Relaxed crystal structures

CoF2 (P-31m), relaxed in r2SCAN+U:
{"group": "P-31m", "cell": {"a": 5.224, "c": 4.359}, "sites": [["Co", "1a", 0, 0, 0], ["Co", "2d", "1/3", "2/3", 0.5], ["F", "6k", 0.3327, 0, 0.2562]]}

CoF2 (Fm-3m), relaxed in r2SCAN+U:
{"group": "Fm-3m", "cell": {"a": 4.982}, "sites": [["Co", "4a", 0, 0, 0], ["F", "8c", 0.25, 0.25, 0.25]]}

CoF2 (P-31m), relaxed in HSE06:
{"group": "P-31m", "cell": {"a": 5.213, "c": 4.426}, "sites": [["Co", "1a", 0, 0, 0], ["Co", "2d", "1/3", "2/3", 0.5], ["F", "6k", 0.3314, 0, 0.2585]]}

LiCo2F6 (C2), relaxed in r2SCAN+U:
{"group": "C2", "cell": {"a": 5.002, "b": 8.507, "c": 4.464, "beta": 90.1}, "sites": [["Li", "2a", 0, 0, 0], ["Co", "2a", 0, 0.6649, 0], ["Co", "2b", 0, 0.3306, 0.5], ["F", "4c", 0.1623, 0.5054, 0.7603], ["F", "4c", 0.1606, 0.8247, 0.7603], ["F", "4c", 0.1752, 0.1639, 0.7611]]}

LiCo2F6 (C2), relaxed in r2SCAN+U:
{"group": "C2", "cell": {"a": 5.154, "b": 8.889, "c": 4.37, "beta": 90.03}, "sites": [["Li", "2a", 0, 0, 0], ["Co", "2b", 0, 0.3251, 0.5], ["Co", "2b", 0, 0.6628, 0.5], ["F", "4c", 0.1534, 0.5026, 0.732], ["F", "4c", 0.1563, 0.8197, 0.734], ["F", "4c", 0.1799, 0.1615, 0.7401]]}

CoF2 (Pa-3), relaxed in r2SCAN+U:
{"group": "Pa-3", "cell": {"a": 5.052}, "sites": [["Co", "4a", 0, 0, 0], ["F", "8c", 0.335, 0.335, 0.335]]}

CoF2 (Pbcn), relaxed in r2SCAN+U:
{"group": "Pbcn", "cell": {"a": 4.523, "b": 5.776, "c": 5.312}, "sites": [["Co", "4c", 0, 0.1456, 0.25], ["F", "8d", 0.2685, 0.381, 0.4176]]}
